Relaxed structures from a DFT study of these cases:
- rutile TiO2 with 2 Ga for Ti and 1 O vacancy in 8 formula units; lowest arrangement found, stress-free
- anatase TiO2 with 2 Ga for Ti and 1 O vacancy in 8 formula units; lowest arrangement found, stress-free
- α-PbO2-type TiO2 with 2 Ga for Ti and 1 O vacancy in 8 formula units; lowest arrangement found, stress-free
- brookite TiO2 with 2 Ga for Ti and 1 O vacancy in 8 formula units; lowest arrangement found, stress-free

They can include metastable forms, forms that only their symmetry keeps from distorting, and reference structures, such as a clean host or a free molecule. Many lattices were held, and may come from another functional. Learned potentials proposed many of the starting structures, and made any amorphous part.

A crystal, started in the rutile structure (Ga2Ti6O15), loosely relaxed in PBEsol with the lattice free:
{"group": "Imm2", "cell": {"a": 6.397, "b": 11.842, "c": 6.589}, "sites": [["Ga", "4d", 0, 0.1421, 0.0169], ["O", "2a", 0, 0, 0.156], ["O", "2b", 0, 0.5, 0.1946], ["O", "2b", 0, 0.5, 0.8038], ["O", "4d", 0, 0.2528, 0.8024], ["O", "4d", 0, 0.2604, 0.2047], ["O", "8e", 0.1912, 0.1195, 0.4968], ["O", "8e", 0.1979, 0.3756, 0.4973], ["Ti", "2a", 0, 0, 0.4316], ["Ti", "2b", 0, 0.5, 0.515], ["Ti", "4d", 0, 0.2515, 0.5155], ["Ti", "4d", 0, 0.3778, 0.0119]]}

A crystal, started in the rutile structure (Ga2Ti6O15), loosely relaxed in PBEsol with the lattice free:
{"group": "Cm", "cell": {"a": 13.553, "b": 6.38, "c": 6.618, "beta": 118.82}, "sites": [["Ga", "2a", 0.3666, 0.5, 0.3636], ["Ga", "2a", 0.3936, 0, 0.9137], ["O", "2a", 0.0016, 0.5, 0.8046], ["O", "2a", 0.0103, 0.5, 0.2178], ["O", "2a", 0.2463, 0.5, 0.0432], ["O", "2a", 0.2475, 0.5, 0.4483], ["O", "2a", 0.2502, 0, 0.9052], ["O", "2a", 0.4937, 0.5, 0.6966], ["O", "2a", 0.4998, 0.5, 0.3037], ["O", "4b", 0.125, 0.2991, 0.624], ["O", "4b", 0.1303, 0.1909, 0.1272], ["O", "4b", 0.3692, 0.1912, 0.3665], ["O", "4b", 0.3768, 0.3031, 0.8752], ["Ti", "2a", 0.1011, 0, 0.6227], ["Ti", "2a", 0.1304, 0.5, 0.1567], ["Ti", "2a", 0.2495, 0.5, 0.7655], ["Ti", "2a", 0.2503, 0, 0.1817], ["Ti", "2a", 0.4962, 0, 0.5216], ["Ti", "2a", 0.4982, 0.5, 0.0155]]}

A crystal, started in the rutile structure (Ga2Ti6O15), loosely relaxed in PBEsol with the lattice free:
{"group": "Cm", "cell": {"a": 13.625, "b": 6.367, "c": 6.634, "beta": 119.1}, "sites": [["Ga", "2a", 0.1256, 0.5, 0.1771], ["Ga", "2a", 0.3703, 0.5, 0.3567], ["O", "2a", 0.1211, 0, 0.9263], ["O", "2a", 0.1233, 0, 0.3188], ["O", "2a", 0.1242, 0.5, 0.4637], ["O", "2a", 0.3673, 0, 0.1617], ["O", "2a", 0.373, 0, 0.5592], ["O", "2a", 0.3732, 0.5, 0.0583], ["O", "2a", 0.379, 0.5, 0.6766], ["O", "4b", 0.0012, 0.201, 0.502], ["O", "4b", 0.2447, 0.3026, 0.2409], ["O", "4b", 0.2483, 0.197, 0.7493], ["O", "4b", 0.4998, 0.1928, 0.9985], ["Ti", "2a", 0.003, 0, 0.0211], ["Ti", "2a", 0.1209, 0, 0.64], ["Ti", "2a", 0.2404, 0, 0.2402], ["Ti", "2a", 0.2681, 0.5, 0.7375], ["Ti", "2a", 0.3746, 0, 0.8457], ["Ti", "2a", 0.4797, 0, 0.4447]]}

A crystal, started in the rutile structure (Ga2Ti6O15), loosely relaxed in PBEsol with the lattice free:
{"group": "Cm", "cell": {"a": 13.605, "b": 6.369, "c": 6.647, "beta": 119.19}, "sites": [["Ga", "2a", 0.2486, 0.5, 0.8074], ["Ga", "2a", 0.3691, 0, 0.8717], ["O", "2a", 0.0037, 0, 0.2999], ["O", "2a", 0.2455, 0, 0.9506], ["O", "2a", 0.2455, 0, 0.5466], ["O", "2a", 0.2484, 0.5, 0.0936], ["O", "2a", 0.4947, 0, 0.7873], ["O", "2a", 0.4996, 0.5, 0.6884], ["O", "2a", 0.4997, 0, 0.1934], ["O", "4b", 0.1223, 0.1986, 0.1258], ["O", "4b", 0.1254, 0.3064, 0.6264], ["O", "4b", 0.3715, 0.3065, 0.8709], ["O", "4b", 0.3734, 0.1983, 0.3769], ["Ti", "2a", 0.0002, 0.5, 0.4737], ["Ti", "2a", 0.1029, 0.5, 0.0717], ["Ti", "2a", 0.1369, 0, 0.6488], ["Ti", "2a", 0.2474, 0, 0.2633], ["Ti", "2a", 0.3948, 0.5, 0.3648], ["Ti", "2a", 0.4937, 0.5, 0.9703]]}

A crystal, started in the rutile structure (Ga2Ti6O15), loosely relaxed in PBEsol with the lattice free:
{"group": "Cm", "cell": {"a": 13.601, "b": 6.365, "c": 6.608, "beta": 118.89}, "sites": [["Ga", "2a", 0.0169, 0, 0.0382], ["Ga", "2a", 0.1274, 0.5, 0.1379], ["O", "2a", 0.1206, 0.5, 0.8218], ["O", "2a", 0.1233, 0.5, 0.4336], ["O", "2a", 0.1316, 0, 0.9373], ["O", "2a", 0.1353, 0, 0.3448], ["O", "2a", 0.3747, 0.5, 0.0368], ["O", "2a", 0.3762, 0, 0.1772], ["O", "2a", 0.3775, 0, 0.5709], ["O", "4b", 0.2525, 0.1992, 0.7501], ["O", "4b", 0.2591, 0.3068, 0.263], ["O", "4b", 0.4975, 0.3088, 0.4988], ["O", "4b", 0.4985, 0.202, 0.9931], ["Ti", "2a", 0.1286, 0, 0.6509], ["Ti", "2a", 0.2272, 0.5, 0.7479], ["Ti", "2a", 0.2494, 0, 0.2674], ["Ti", "2a", 0.3768, 0.5, 0.3133], ["Ti", "2a", 0.3821, 0, 0.8755], ["Ti", "2a", 0.4893, 0, 0.474]]}

A crystal, started in the rutile structure (2 Ga, 15 O and 6 Ti atoms), relaxed in PBEsol with the lattice free:
23
Lattice="4.6699 4.6732 0.0155 4.5151 -4.5184 -0.0019 -4.6013 -0.0887 -5.9436" pbc="T T T"
Ti 2.351 2.298 -4.662
O 0.927 -0.885 -4.511
O -0.848 0.889 -4.512
O 3.754 0.966 -4.536
O 0.995 3.728 -4.533
Ga 2.435 -2.127 -4.349
O 3.337 3.309 -3.09
O 1.407 -3.143 -3.022
Ti 0.202 0.073 -3.018
Ti 4.757 0.174 -3.046
O 1.503 1.468 -3.033
O 3.282 -1.262 -2.914
Ti 2.519 2.506 -1.779
Ti 2.394 -2.221 -1.589
O 3.692 -3.628 -1.519
O 0.92 -0.854 -1.521
O 5.528 -0.805 -1.537
O 3.735 0.985 -1.528
O 3.223 -1.321 -0.066
O 6.059 1.519 -0.064
O 3.114 3.088 -0.071
Ti 4.59 0.108 -0.042
Ga 4.446 4.42 -0.042

A crystal, started in the rutile structure (2 Ga, 15 O and 6 Ti atoms), relaxed in r2SCAN+rVV10 with the lattice free:
23
Lattice="4.6534 4.6537 0.017 4.5074 -4.5078 -0.0004 -4.5911 -0.084 -5.9565" pbc="T T T"
Ti 2.338 2.301 -4.663
O 0.997 3.719 -4.55
O 0.923 -0.891 -4.52
O -0.854 0.886 -4.52
O 3.754 0.963 -4.549
Ga 2.42 -2.125 -4.366
Ti 4.723 0.174 -3.053
O 3.325 3.29 -3.086
O 1.407 -3.137 -3.026
Ti 0.156 0.109 -3.02
O 1.494 1.457 -3.047
O 3.274 -1.269 -2.936
Ti 2.517 2.482 -1.767
Ti 2.361 -2.188 -1.592
O 3.693 -3.617 -1.519
O 0.925 -0.851 -1.518
O 5.516 -0.821 -1.534
O 3.723 0.972 -1.533
O 3.221 -1.322 -0.068
O 6.046 1.502 -0.061
O 3.115 3.08 -0.066
Ti 4.611 0.075 -0.033
Ga 4.442 4.411 -0.042

A crystal, started in the rutile structure (Ga2Ti6O15), relaxed in LDA with the lattice free:
{"group": "Cm", "cell": {"a": 13.45, "b": 6.33, "c": 6.538, "beta": 118.81}, "sites": [["Ga", "2a", 0.009, 0, 0.055], ["Ga", "2a", 0.3702, 0.5, 0.3317], ["O", "2a", 0.01, 0.5, 0.8013], ["O", "2a", 0.0105, 0, 0.342], ["O", "2a", 0.0107, 0.5, 0.1958], ["O", "2a", 0.2499, 0.5, 0.0275], ["O", "2a", 0.2583, 0.5, 0.4391], ["O", "2a", 0.26, 0, 0.9365], ["O", "2a", 0.266, 0, 0.5488], ["O", "4b", 0.1319, 0.1934, 0.1207], ["O", "4b", 0.1336, 0.3011, 0.6235], ["O", "4b", 0.3838, 0.197, 0.3736], ["O", "4b", 0.3869, 0.3054, 0.8757], ["Ti", "2a", 0.008, 0.5, 0.5002], ["Ti", "2a", 0.1376, 0.5, 0.1165], ["Ti", "2a", 0.1542, 0, 0.6113], ["Ti", "2a", 0.2584, 0, 0.2243], ["Ti", "2a", 0.2611, 0.5, 0.7306], ["Ti", "2a", 0.3968, 0, 0.8916]]}

A crystal, started in the columbite structure (2 Ga, 15 O and 6 Ti atoms), loosely relaxed in PBEsol with the lattice free:
23
Lattice="0.0524 0.0243 4.9118 4.6234 5.561 0.0758 -4.4661 5.4314 -0.0211" pbc="T T T"
O -1.059 4.811 0.186
O -1.193 7.595 0.333
O 3.504 4.901 0.448
O -1.318 2.014 0.59
Ga -0.131 6.182 1.039
Ga -2.169 3.732 1.159
Ti 2.327 3.691 1.196
Ti 0.113 0.855 1.321
O 1.072 4.891 1.976
O 1.227 2.112 2.07
O -3.49 4.734 2.055
O -1.285 3.305 2.849
O -0.96 6.141 2.761
O -1.088 8.853 2.806
O 3.58 6.183 2.966
Ti 0.023 4.449 3.537
Ti -2.155 7.229 3.685
Ti 0.093 9.96 3.752
Ti 2.506 7.282 4.025
O 1.122 6.194 4.441
O 1.281 3.434 4.47
O -3.423 6.101 4.525
O 1.333 8.86 4.591

A crystal, started in the columbite structure (2 Ga, 15 O and 6 Ti atoms), loosely relaxed in PBEsol with the lattice free:
23
Lattice="-0.0518 0.031 4.9148 4.5003 5.452 -0.0133 -4.5621 5.5032 0.0827" pbc="T T T"
O 3.45 4.825 0.243
O -1.274 7.562 0.405
O -1.068 4.814 0.478
O -1.263 2.081 0.553
Ga 0.147 0.9 0.987
Ti 2.197 3.7 1.162
Ti -0.038 6.467 1.283
Ti -2.171 3.673 1.405
O 1.233 2.119 1.962
O 1.027 4.839 2.124
O -3.616 4.876 2.104
O 1.169 7.531 2.216
O -1.115 6.121 2.885
O -1.322 8.933 2.861
O -1.259 3.336 2.993
Ti -2.337 7.322 3.636
Ti 0.001 4.615 3.747
Ti 0.013 9.894 3.759
Ga 2.068 7.436 3.914
O -3.68 6.171 4.304
O 1.161 3.365 4.476
O 0.937 6.083 4.618
O 1.094 8.857 4.718

A crystal, started in the columbite structure (2 Ga, 15 O and 6 Ti atoms), loosely relaxed in PBEsol with the lattice free:
23
Lattice="0.048 -0.0403 4.9162 4.4751 5.4393 -0.0008 -4.6139 5.554 -0.0894" pbc="T T T"
O -1.172 2.1 0.32
O 3.538 4.73 0.304
O -1.043 4.9 0.428
Ti -0.068 0.841 1.075
Ti -2.197 3.664 1.232
Ti 2.201 3.743 1.208
Ga 0.158 6.195 1.311
O 1.362 2.01 1.801
O -3.465 4.874 1.922
O 1.243 7.568 2.029
O 1.098 4.767 2.133
O -1.249 8.821 2.616
O 3.517 6.064 2.739
O -1.195 3.381 2.819
O -1.021 6.182 2.849
Ti -2.418 7.275 3.278
Ti 0.08 9.92 3.511
Ti 2.268 7.225 3.585
Ga 0.015 4.56 3.753
O -3.488 6.113 4.311
O 1.458 3.226 4.489
O 1.094 6.087 4.524
O 1.185 8.808 4.459

A crystal, started in the columbite structure (2 Ga, 15 O and 6 Ti atoms), relaxed in PBEsol with the lattice free:
23
Lattice="0.0554 -0.023 4.9377 4.4572 5.4274 0.0255 -4.5922 5.5393 -0.0773" pbc="T T T"
O -1.207 2.102 0.319
O -1.047 4.789 0.268
O -1.34 7.579 0.394
O 3.462 4.786 0.49
Ti -0.014 6.431 1.032
Ti 0.004 0.964 1.247
Ti -2.344 3.712 1.158
Ga 2.416 3.569 1.489
O -3.52 4.836 2.036
O 0.991 4.765 1.983
O 1.161 7.505 1.998
O 1.203 2.088 2.136
O -1.1 6.08 2.69
O -1.261 3.358 2.78
O 3.451 6.042 2.906
O -1.379 8.871 3.08
Ti -0.163 4.755 3.422
Ga -2.239 7.23 3.632
Ti 2.309 7.266 3.65
Ti -0.062 10.039 3.769
O 1.037 6.021 4.415
O -3.523 6.183 4.509
O 1.164 8.806 4.521

A crystal, started in the columbite structure (2 Ga, 15 O and 6 Ti atoms), loosely relaxed in r2SCAN+rVV10 with the lattice free:
23
Lattice="0.0547 -0.0201 4.9399 4.4573 5.4281 0.0281 -4.5735 5.5245 -0.0737" pbc="T T T"
O -1.193 2.105 0.319
O -1.042 4.79 0.27
O -1.33 7.572 0.398
O 3.453 4.786 0.487
Ti -0.002 6.423 1.042
Ti 0.02 0.964 1.25
Ti -2.332 3.706 1.158
Ga 2.415 3.568 1.487
O -3.504 4.833 2.036
O 1.002 4.768 1.983
O 1.166 7.508 2.007
O 1.203 2.095 2.144
O -1.085 6.069 2.702
O -1.248 3.351 2.781
O 3.45 6.038 2.906
O -1.363 8.852 3.078
Ti -0.151 4.737 3.43
Ga -2.22 7.217 3.641
Ti 2.311 7.259 3.66
Ti -0.06 10.026 3.777
O 1.049 6.012 4.424
O -3.499 6.17 4.514
O 1.172 8.795 4.527

A crystal, started in the columbite structure (2 Ga, 15 O and 6 Ti atoms), loosely relaxed in LDA with the lattice free:
23
Lattice="0.0525 -0.0231 4.8996 4.4323 5.3816 0.0227 -4.5373 5.4685 -0.075" pbc="T T T"
O -1.197 2.078 0.323
O -1.026 4.737 0.261
O -1.316 7.497 0.391
O 3.445 4.745 0.487
Ti 0.006 6.353 1.027
Ti -2.308 3.66 1.145
Ti 0.014 0.948 1.245
Ga 2.405 3.536 1.47
O 0.995 4.723 1.95
O -3.476 4.784 2.02
O 1.166 7.433 1.986
O 1.196 2.076 2.129
O -1.075 6.013 2.669
O -1.238 3.316 2.757
O 3.437 5.983 2.886
O -1.345 8.774 3.054
Ti -0.144 4.694 3.397
Ga -2.203 7.151 3.608
Ti 2.29 7.202 3.625
Ti -0.048 9.946 3.732
O 1.047 5.947 4.377
O -3.474 6.111 4.477
O 1.175 8.709 4.481

A crystal, started in the brookite structure (Ga2Ti6O15), loosely relaxed in PBEsol with the lattice free:
{"group": "P-1", "cell": {"a": 5.155, "b": 5.505, "c": 9.379, "alpha": 85.78, "beta": 87.51, "gamma": 88.55}, "sites": [["Ga", "2i", 0.4013, 0.9587, 0.6525], ["O", "1g", 0, 0.5, 0.5], ["O", "2i", 0.0486, 0.4116, 0.779], ["O", "2i", 0.0557, 0.9079, 0.7347], ["O", "2i", 0.1874, 0.1441, 0.9906], ["O", "2i", 0.2846, 0.0933, 0.4767], ["O", "2i", 0.3153, 0.648, 0.0084], ["O", "2i", 0.4388, 0.8453, 0.226], ["O", "2i", 0.4649, 0.3626, 0.2686], ["Ti", "2i", 0.1236, 0.8758, 0.1249], ["Ti", "2i", 0.1269, 0.3305, 0.354], ["Ti", "2i", 0.3619, 0.4131, 0.8756]]}

A crystal, started in the brookite structure (2 Ga, 15 O and 6 Ti atoms), loosely relaxed in PBEsol with the lattice free:
23
Lattice="-0.0773 0.0046 5.1543 0.1165 5.4511 0.0052 -9.2074 -0.1958 0.138" pbc="T T T"
O -6.617 4.813 0.147
Ti -1.249 4.634 0.59
Ti -3.44 2.095 0.735
O -4.646 3.545 0.93
O -4.548 0.846 1.62
Ga -7.661 2.311 1.736
O -0.056 3.437 1.662
Ti -5.701 4.925 1.821
O -2.48 2.147 2.365
O -2.004 4.913 2.372
O -7.295 0.634 2.514
O -6.637 3.461 2.754
Ti -3.406 0.499 3.28
Ti -1.101 3.177 3.253
O -4.628 4.695 3.496
O -0.131 1.881 3.836
O -4.497 1.942 4.166
Ga -7.986 0.427 4.266
Ti -5.781 3.248 4.441
O -0.089 4.728 4.401
O -2.222 3.335 4.934
O -2.539 0.621 4.999
O -7.071 2.056 5.186

A crystal, started in the brookite structure (2 Ga, 15 O and 6 Ti atoms), loosely relaxed in PBEsol with the lattice free:
23
Lattice="0.0467 -0.0466 5.1739 -0.0471 5.4651 -0.0492 -9.2416 0.0795 -0.0832" pbc="T T T"
O -7.139 2.086 0.072
O -6.317 4.639 0.217
Ga -3.229 1.984 0.632
Ti -1.195 4.881 0.646
O -9.186 0.924 0.85
O -0.099 3.562 1.584
O -4.546 0.977 1.725
Ti -8.037 2.346 1.704
Ti -5.943 5.13 1.884
O -2.127 4.894 2.339
O -2.472 2.155 2.366
O -6.746 3.379 2.607
O -7.183 0.729 2.693
Ti -1.328 3.344 3.223
Ti -3.464 0.564 3.277
O -4.668 4.591 3.257
O -9.219 2.028 3.398
Ga -5.811 3.183 4.235
O -0.072 4.625 4.182
Ti -8.268 0.808 4.285
O -4.43 1.947 4.364
O -2.421 0.452 4.932
O -2.105 3.305 4.935

A crystal, started in the brookite structure (2 Ga, 15 O and 6 Ti atoms), loosely relaxed in PBEsol with the lattice free:
23
Lattice="-0.1018 0.0545 5.1526 -0.178 5.5224 0.0582 -9.358 0.2993 0.1823" pbc="T T T"
O -7.392 2.459 0.349
O -4.799 3.051 0.284
O -6.998 5.213 0.417
Ti -1.3 4.878 0.618
Ga -3.333 2.012 0.686
O -9.309 1.051 1.115
O -4.478 0.749 1.63
O -0.232 3.563 1.623
Ti -8.263 2.558 2.018
Ga -6.276 5.461 2.176
O -2.358 4.699 2.301
O -2.569 2.028 2.445
O -6.99 3.713 2.854
O -7.311 1.058 2.991
Ti -3.304 0.317 3.096
Ti -1.342 3.213 3.282
O -9.382 2.24 3.682
O -5.084 5.079 3.726
O -0.324 4.745 4.19
Ti -8.276 0.946 4.628
Ti -6.242 3.857 4.652
O -2.609 0.618 4.858
O -2.264 3.347 4.909

A crystal, started in the brookite structure (2 Ga, 15 O and 6 Ti atoms), loosely relaxed in PBEsol with the lattice free:
23
Lattice="-0.0935 0.0396 5.1588 -0.1458 5.5291 0.0421 -9.3136 0.2456 0.1673" pbc="T T T"
O -7.304 2.354 0.301
O -4.744 3.105 0.365
O -6.917 5.095 0.394
Ti -1.268 4.92 0.593
Ga -3.261 2.07 0.702
O -9.293 1.015 1.1
O -4.514 0.763 1.627
O -0.195 3.581 1.594
Ti -8.254 2.506 1.961
Ti -6.192 5.386 2.165
O -2.336 4.711 2.274
O -2.572 2.033 2.461
O -6.916 3.631 2.821
O -7.191 0.966 2.931
Ti -3.29 0.317 3.088
Ti -1.263 3.234 3.296
O -9.305 2.172 3.594
O -5.015 4.95 3.631
O -0.304 4.709 4.166
Ga -8.217 0.854 4.6
Ti -6.226 3.712 4.648
O -2.649 0.618 4.857
O -2.215 3.348 4.906

A crystal, started in the brookite structure (2 Ga, 15 O and 6 Ti atoms), relaxed in PBEsol with the lattice free:
23
Lattice="-0.0673 0.0394 5.1553 -0.1336 5.5205 0.0418 -9.3025 0.2256 0.1206" pbc="T T T"
O -7.296 2.355 0.266
O -4.753 3.167 0.44
O -6.92 5.115 0.351
Ti -1.369 4.911 0.605
Ga -3.305 2.054 0.723
O -9.251 0.993 1.026
O -4.539 0.781 1.601
O -0.188 3.556 1.578
Ti -8.206 2.512 1.922
Ti -6.159 5.37 2.107
O -2.251 4.735 2.286
O -2.549 2.057 2.462
O -6.915 3.622 2.799
O -7.19 0.951 2.906
Ga -3.294 0.37 3.118
Ti -1.33 3.266 3.242
O -9.292 2.158 3.581
O -4.993 4.895 3.588
O -0.266 4.735 4.166
Ti -8.298 0.883 4.561
Ti -6.142 3.761 4.611
O -2.611 0.605 4.899
O -2.205 3.349 4.907

A crystal, started in the brookite structure (2 Ga, 15 O and 6 Ti atoms), loosely relaxed in r2SCAN+rVV10 with the lattice free:
23
Lattice="-0.0407 0.0291 5.1534 -0.0897 5.495 0.0308 -9.239 0.1523 0.0734" pbc="T T T"
O -7.184 2.242 0.193
O -6.845 5.016 0.274
O -4.717 3.258 0.567
Ti -1.329 4.901 0.594
Ga -3.287 2.085 0.74
O -9.191 0.93 0.952
O -4.515 0.789 1.6
O -0.141 3.537 1.557
Ti -8.103 2.413 1.861
Ti -6.006 5.214 2.024
O -2.194 4.72 2.273
O -2.522 2.045 2.463
O -7.125 0.798 2.821
O -6.811 3.484 2.751
Ga -3.268 0.37 3.127
Ti -1.288 3.247 3.23
O -9.192 2.064 3.514
O -4.856 4.748 3.517
O -0.211 4.691 4.148
Ti -8.206 0.782 4.481
Ti -6.038 3.659 4.573
O -2.601 0.618 4.898
O -2.171 3.339 4.896

A crystal, started in the brookite structure (2 Ga, 15 O and 6 Ti atoms), loosely relaxed in LDA with the lattice free:
23
Lattice="0.0144 0.008 5.1169 -0.0262 5.4002 0.0081 -9.0842 0.0454 -0.0248" pbc="T T T"
O -6.975 2.068 0.05
O -6.693 4.841 0.132
Ti -1.233 4.836 0.568
O -4.673 3.334 0.661
O -9.016 0.825 0.82
Ga -3.247 2.114 0.771
O -0.072 3.46 1.511
O -4.449 0.775 1.607
Ti -7.907 2.205 1.717
Ti -5.704 4.88 1.832
O -2.061 4.666 2.245
O -2.472 2.032 2.464
O -6.991 0.55 2.637
O -6.61 3.241 2.648
Ga -3.204 0.369 3.129
Ti -1.199 3.205 3.191
O -8.977 1.912 3.37
O -4.626 4.494 3.389
O -0.109 4.578 4.091
Ti -7.98 0.636 4.272
Ti -5.866 3.486 4.423
O -2.551 0.615 4.882
O -2.081 3.284 4.857
